Relaxed surfaces of CuAlTe2 (I-42d)

Miller indices refer to the conventional cell with roughly a = 6.0 Å, c = 11.9 Å. A slab's termination, or an adsorbate's site, needn't be the most stable one. Unless it was free, the lattice is the bulk crystal's, which may come from another functional.

A (100) slab (8 Al, 8 Cu and 16 Te atoms), relaxed in r2SCAN:
32
Lattice="6.0425 0 0 0 12.0089 0 0 0 26.345" pbc="T T F"
Te 1.254 7.298 8.348
Cu 3.019 2.938 8.48
Te 4.65 4.707 8.535
Te 1.263 1.278 8.586
Te 4.513 10.518 8.66
Al 2.754 8.871 9.526
Al 5.986 3.099 10.047
Cu 3.052 6.312 9.963
Cu 0.232 9 10.026
Al 3.096 0.168 10.129
Te 1.659 4.547 11.537
Te 4.607 7.586 11.631
Te 1.569 10.524 11.67
Te 4.591 1.585 11.766
Cu 2.945 3.012 13.125
Al 0.114 5.93 13.085
Cu 5.967 11.999 13.22
Al 3.135 9.082 13.26
Te 1.57 1.417 14.579
Te 4.59 4.487 14.675
Te 1.586 7.425 14.714
Te 4.68 10.464 14.808
Al 0.074 2.834 16.216
Cu 3.253 6.011 16.319
Al 2.965 11.912 16.298
Cu 0.031 8.699 16.382
Al 5.776 6.141 16.818
Te 1.492 4.494 17.685
Te 4.284 1.724 17.759
Te 1.629 10.304 17.81
Cu 6.04 0.065 17.865
Te 4.275 7.713 17.997

A (213) slab (10 Al, 10 Cu and 20 Te atoms), relaxed in r2SCAN with the first 16 atoms held:
40
Lattice="7.3695 0 0 2.4772 13.2824 0 0 0 25.2155" pbc="T T F"
Te 2.441 0.255 10.563
Al 6.162 11.221 10.806
Te 6.126 2.248 11.105
Cu 0 0 11.366
Te 2.482 4.325 11.609
Cu 3.685 2.062 11.926
Te 6.167 6.455 12.188
Al 7.369 4.123 12.486
Te 2.441 8.501 12.803
Al 3.685 6.185 13.046
Te 6.126 10.495 13.345
Cu 7.369 8.247 13.606
Te 2.482 12.572 13.849
Cu 3.685 10.308 14.166
Te 3.69 1.419 14.428
Al 7.369 12.37 14.726
Te 4.882 1.475 7.088
Te 1.19 3.309 7.419
Te 4.974 5.397 8.313
Cu 8.147 12.862 8.357
Al 6.24 3.206 8.591
Te 1.361 7.147 8.745
Al 3.019 2.167 8.78
Cu 2.601 4.78 9.041
Te 5.053 9.397 9.318
Cu 6.326 7.117 9.64
Al 2.592 8.921 10.057
Te 8.707 11.325 10.135
Te 7.576 3.396 15.055
Cu 5.099 3.319 15.181
Al 5.408 7.758 15.254
Al 1.32 0.962 15.568
Cu 1.453 5.498 15.611
Te 3.967 5.516 15.587
Al 9.078 9.825 15.876
Te 7.749 7.588 16.392
Te 4.137 9.502 16.766
Cu 5.252 11.736 17.167
Te 7.785 11.694 17.178
Te 1.547 0.458 17.991
